Relaxed surfaces of Cu2CdSiS4 (Pmc21)

Miller indices refer to the conventional cell with roughly a = 7.7 Å, b = 6.5 Å, c = 12.5 Å. A slab's termination, or an adsorbate's site, needn't be the most stable one. Unless it was free, the lattice is the bulk crystal's, which may come from another functional.

A (110) slab (12 Cd, 24 Cu, 48 S and 12 Si atoms), relaxed in r2SCAN:
96
Lattice="10.006 0 0 0 12.3982 0 0 0 28.9776" pbc="T T F"
S 6.87 0.374 7.258
Cd 7.19 10.188 7.525
S 9.614 10.109 7.628
S 1.335 3.652 7.869
Cu 8.891 12.328 8.127
S 3.929 7.009 8.344
S 3.579 0.751 8.351
Cd 1.697 5.98 8.486
Cu 3.258 2.894 8.812
Si 5.493 0.08 8.865
S 8.037 3.806 9.028
Cu 3.478 9.064 9.007
S 5.342 10.277 9.096
S 0.159 1.011 9.525
Si 9.987 3.156 9.454
S 9.862 7.219 9.59
Si 9.971 9.372 9.605
Cu 8.036 5.909 9.663
Cu 2.205 0.149 10.046
S 1.894 10.192 10.004
S 4.603 4.075 10.133
Si 4.467 6.218 10.266
S 6.404 7.061 10.626
Cu 6.651 3.083 10.681
S 6.155 0.848 10.771
Cu 6.419 9.33 10.887
Cd 8.534 0.111 11.238
S 8.613 9.942 11.163
S 0.64 3.919 11.378
Cu 0.838 6.203 11.417
S 3.071 6.739 11.831
Cd 3.001 3.094 11.902
S 2.805 0.561 12.232
Cd 2.856 9.271 12.208
Cu 5.007 0.006 12.582
S 5.212 10.117 12.679
S 7.255 3.712 12.827
Cd 7.336 6.236 12.871
Cu 9.45 3.1 13.167
S 9.708 7.047 13.276
Cu 9.336 9.311 13.267
S 9.482 0.835 13.502
Si 1.444 0.034 13.8
Cu 3.808 6.196 13.948
S 1.318 10.288 13.963
S 3.945 3.896 14.149
S 5.998 0.992 14.387
Si 5.931 3.131 14.406
S 5.769 7.191 14.59
Si 5.836 9.33 14.571
S 7.822 10.095 14.828
S 0.443 4.089 15.014
Cu 7.959 12.395 15.029
Si 0.317 6.233 15.177
S 2.285 7.034 15.475
S 2.059 0.848 15.701
Cu 2.431 3.112 15.71
Cu 2.318 9.299 15.811
Cd 4.431 0.037 16.107
S 4.513 9.911 16.15
S 6.555 3.918 16.298
Cu 6.76 6.205 16.396
S 8.962 6.76 16.745
Cd 8.911 3.072 16.77
S 8.696 0.54 17.147
Cd 8.766 9.293 17.076
Cu 0.923 0.004 17.561
S 1.121 10.118 17.599
Cd 3.233 6.31 17.74
S 3.154 3.743 17.815
Cu 5.348 3.131 18.091
S 5.613 7.047 18.206
Cu 5.116 9.282 18.297
S 5.363 0.862 18.352
Si 7.3 0.019 18.711
S 7.164 10.274 18.845
Cu 9.562 6.348 18.931
S 9.873 3.992 18.973
Cu 3.731 12.108 19.315
S 1.905 1.02 19.388
Si 1.796 3.173 19.373
S 1.602 7.21 19.453
Si 1.78 9.355 19.523
S 6.426 4.078 19.881
S 3.73 10.006 19.95
Cu 8.289 2.865 19.971
Si 6.274 6.279 20.112
Cu 8.509 9.093 20.166
Cd 0.064 12.179 20.492
S 7.838 0.809 20.634
S 8.188 6.95 20.627
Cu 2.876 6.129 20.85
S 0.426 9.851 21.108
S 2.154 3.91 21.349
Cd 4.577 3.989 21.452
S 4.897 6.573 21.72

A (010) slab (8 Cd, 16 Cu, 32 S and 8 Si atoms), relaxed in r2SCAN with the first 26 atoms held:
64
Lattice="7.6727 0 0 0 12.3982 0 0 0 27.1279" pbc="T T F"
Si 0 3.13 11.244
Cd 3.836 3.092 11.193
S 0 7.189 11.445
Si 0 9.329 11.373
Cd 3.836 9.291 11.424
S 3.836 0.556 11.533
Cu 1.912 6.204 12.228
Cu 5.761 6.204 12.228
S 1.69 3.908 12.307
S 5.982 3.908 12.307
S 0 9.914 13.434
Cd 0 0.05 13.515
Si 3.836 0.022 13.613
S 3.836 10.275 13.783
S 2.142 7.027 14.38
S 5.531 7.027 14.38
Cu 1.899 3.094 14.456
Cu 5.774 3.094 14.456
Cu 1.899 9.293 14.583
Cu 5.774 9.293 14.583
S 2.142 0.828 14.659
S 5.531 0.828 14.659
S 3.836 4.076 15.256
Si 3.836 6.222 15.426
Cd 0 6.249 15.524
S 0 3.715 15.605
S 3.836 10.317 7.25
S 2.146 6.978 7.901
S 5.527 6.978 7.901
Si 3.836 12.257 7.982
S 1.978 0.763 8.051
S 5.695 0.763 8.051
Cu 2.422 9.111 8.49
Cu 5.251 9.111 8.49
Cu 2.004 2.877 8.645
Cu 5.669 2.877 8.645
S 3.836 4.084 8.773
Si 3.836 6.26 8.975
Cd 0 6.328 9.061
S 0 3.746 9.192
Cu 1.941 0.099 10.239
Cu 5.731 0.099 10.239
S 1.683 10.154 10.326
S 5.99 10.154 10.326
S 3.836 6.743 11.087
S 0 0.988 11.167
S 1.587 10.102 16.728
S 6.086 10.102 16.728
Cu 2.102 0.192 16.851
Cu 5.57 0.192 16.851
S 0 1.079 17.401
S 3.836 6.905 17.487
Cd 3.836 2.658 17.61
Cd 3.836 9.611 17.579
Si 0 3.226 17.7
Si 0 9.204 17.871
S 0 7.065 17.979
Cu 1.925 5.929 18.094
Cu 5.747 5.929 18.094
S 3.836 0.182 18.265
S 1.753 3.813 18.724
S 5.92 3.813 18.724
Cd 0 12.008 19.245
S 0 9.75 19.924

A (230) slab (24 Cd, 48 Cu, 96 S and 24 Si atoms), relaxed in r2SCAN with the first 84 atoms held:
192
Lattice="12.3982 0 0 0 26.3597 0 0 0 27.4302" pbc="T T F"
S 10.108 20.649 11.001
S 0.556 23.119 11.024
S 10.275 14.386 11.12
S 0.828 16.293 11.059
S 4.076 15.104 12.406
S 6.755 6.37 12.501
S 3.908 8.841 12.524
S 7.027 13.197 12.466
Cd 6.249 2.054 12.64
Cd 3.092 6.423 12.597
Cu 6.204 8.608 12.563
Si 6.222 15.187 12.555
S 10.108 17.697 12.649
S 0.99 19.593 12.578
Si 3.13 19.628 12.641
Cu 6.204 21.778 12.569
Cu 3.094 26.236 12.633
S 3.715 2.094 12.711
S 9.914 10.866 12.684
Cu 3.094 13.022 12.652
S 0.828 13.333 12.711
S 3.908 21.623 12.746
S 7.027 25.986 12.684
Cu 9.293 26.297 12.743
Cu 0.005 4.351 12.832
Cd 9.291 6.536 12.798
Cd 0.05 10.905 12.755
Cu 9.293 13.084 12.762
Cu 0.005 17.541 12.826
S 7.189 19.726 12.817
Si 9.329 19.691 12.754
Si 0.022 24.133 12.84
S 10.108 4.119 12.871
S 0.556 6.589 12.894
S 0.828 26.122 12.929
S 10.275 24.216 12.989
S 7.027 23.027 14.336
S 4.076 24.934 14.276
S 0.99 3.063 14.448
Cu 6.204 5.248 14.439
S 6.755 16.2 14.371
Cu 6.204 18.438 14.433
S 3.908 18.67 14.394
Si 6.222 25.016 14.424
S 10.108 1.167 14.518
Si 3.13 3.098 14.511
Cu 3.094 9.706 14.502
Cd 6.249 11.884 14.509
Cd 3.092 16.253 14.466
Cu 3.094 22.852 14.521
Si 9.329 3.161 14.623
S 3.908 5.093 14.616
S 7.027 9.456 14.554
Cu 9.293 9.768 14.613
S 3.715 11.924 14.58
Cd 0.05 20.735 14.625
S 9.914 20.696 14.554
Cu 9.293 22.913 14.632
S 0.828 23.163 14.58
Cu 0.005 1.011 14.695
S 7.189 3.196 14.686
Si 0.022 7.603 14.71
S 10.108 13.949 14.74
Cu 0.005 14.181 14.701
Cd 9.291 16.366 14.668
S 0.828 9.593 14.798
S 0.556 16.419 14.763
S 10.275 7.686 14.858
S 4.076 8.404 16.145
S 7.027 6.497 16.205
S 6.755 26.03 16.24
Cu 6.204 1.908 16.302
S 3.908 2.14 16.263
Si 6.222 8.487 16.294
S 0.99 12.893 16.317
Cu 6.204 15.078 16.308
Cd 3.092 26.083 16.336
S 9.914 4.166 16.423
Cu 3.094 6.322 16.391
S 10.108 10.996 16.388
Si 3.13 12.928 16.38
S 7.027 19.286 16.423
Cu 3.094 19.536 16.372
Cd 6.249 21.714 16.379
S 10.161 0.666 7.141
S 0.347 3.465 7.284
Cd 10.113 3.034 7.575
Cu 12.301 1.314 7.783
S 4.023 2.032 8.649
S 1.141 26.191 8.789
S 7.165 26.2 8.769
S 6.966 6.176 8.911
Si 9.26 26.224 8.947
S 0.777 6.482 8.976
S 3.639 8.802 8.967
S 10.127 10.557 8.983
S 10.079 24.271 8.979
Si 0.074 4.517 9.101
Cd 10.286 12.974 9.145
S 0.462 13.345 9.123
Cu 6.143 1.711 9.327
S 10.275 4.661 9.366
Cu 2.915 6.718 9.532
Cd 5.974 8.355 9.484
Si 2.975 0.547 9.623
Cu 9.036 6.5 9.609
Cu 12.365 11.206 9.613
Cu 12.156 24.648 9.588
Cu 3.077 2.865 10.553
S 7.066 3.3 10.607
S 4.052 5.111 10.566
S 6.467 22.785 10.553
Cu 6.474 25.014 10.6
S 9.814 0.99 10.745
Si 6.206 5.267 10.7
S 3.769 11.862 10.746
S 6.974 16.044 10.734
S 4.133 25.481 10.656
S 0.824 3.451 10.845
S 10.188 7.894 10.84
S 0.996 9.667 10.761
Si 3.14 9.861 10.767
S 3.663 18.74 10.775
Cd 12.304 1.054 10.877
Cu 9.333 3.218 10.887
Cu 0.139 7.559 10.858
S 7.21 9.943 10.913
Si 9.367 9.872 10.869
Cd 8.907 22.973 10.91
Si 0.091 14.352 10.979
Cd 3.099 23.276 11.108
Cd 6.031 18.265 11.222
Cu 5.888 11.717 11.272
Cu 2.978 16.677 11.322
Cu 9.076 16.23 11.39
Cu 12.195 21.088 11.496
Cu 9.179 6.192 15.988
Cu 12.211 11.102 15.974
S 3.944 14.897 16.438
Cd 0.164 4.322 16.509
S 0.804 6.734 16.462
Si 9.356 12.938 16.49
S 7.202 13.057 16.522
Cu 9.276 19.718 16.539
S 3.699 21.765 16.501
Cd 9.321 26.175 16.541
Si 0.003 17.463 16.575
S 10.113 23.763 16.632
Cu 0.008 23.999 16.627
S 10.259 17.592 16.722
S 0.841 19.447 16.653
S 0.549 26.269 16.656
Cu 6.098 11.557 17.673
Cu 2.832 16.295 17.696
Cd 5.627 5.059 17.794
Cd 12.157 14.42 17.827
Cu 9.088 16.013 17.762
Cu 9.166 2.662 17.866
S 4.062 18.131 17.906
Cu 12.078 20.91 17.862
Si 6.269 18.219 18.134
Cu 3.069 3.244 18.248
S 6.672 9.419 18.155
Cd 4.052 9.738 18.182
S 6.927 16.237 18.201
S 7.025 2.884 18.291
S 3.892 12.184 18.254
S 9.827 13.939 18.325
S 0.996 22.692 18.268
Si 3.149 22.793 18.305
Cu 6.313 25.193 18.35
S 0.764 16.592 18.389
S 9.961 20.773 18.443
Si 9.334 22.774 18.403
S 7.18 23.008 18.39
S 3.947 24.785 18.353
Si 0.087 1.053 18.452
S 3.421 5.471 18.509
S 0.778 3.02 18.559
S 10.297 0.996 18.675
Si 5.987 1.366 19.327
Cu 6.148 21.432 19.492
Cu 2.922 26.33 19.576
Cd 12.172 24.337 19.678
Cu 9.093 25.792 19.683
S 4.07 1.851 19.844
Cd 3.998 19.651 19.796
S 6.576 19.276 19.971
S 0.815 0.117 20.239
S 3.908 22.045 20.157
S 9.858 23.753 20.239
S 6.99 26.188 20.274

A (001) slab (4 Cd, 8 Cu, 16 S and 4 Si atoms), relaxed in r2SCAN with the first 12 atoms held:
32
Lattice="6.4226 0 0 0 7.6727 0 0 0 26.6103" pbc="T T F"
Si 6.358 0 12.443
Cu 3.148 1.899 12.407
Cd 6.307 3.836 12.404
Cu 3.148 5.774 12.407
S 4.297 0 13.028
S 0.999 1.69 13.221
S 0.999 5.982 13.221
S 3.948 3.836 13.389
Cu 0.92 1.912 15.517
Si 4.118 3.836 15.534
Cu 0.92 5.761 15.517
Cd 4.215 0 15.562
S 2.452 3.836 7.091
Si 2.301 3.836 9.046
Cd 2.304 0 9.642
S 0.244 3.836 9.838
Cu 5.456 2.025 9.879
Cu 5.456 5.648 9.879
S 3.282 2.178 10.145
S 3.282 5.495 10.145
S 6.29 0 10.28
S 6.2 3.836 16.033
S 3.058 2.155 16.362
S 3.058 5.517 16.362
S 0.16 0 16.502
Cu 3.534 1.373 18.405
Cu 3.534 6.3 18.405
Cd 6.033 3.836 18.544
Si 0.17 0 18.665
S 2.126 0 19.462
S 5.487 1.648 19.512
S 5.487 6.025 19.512
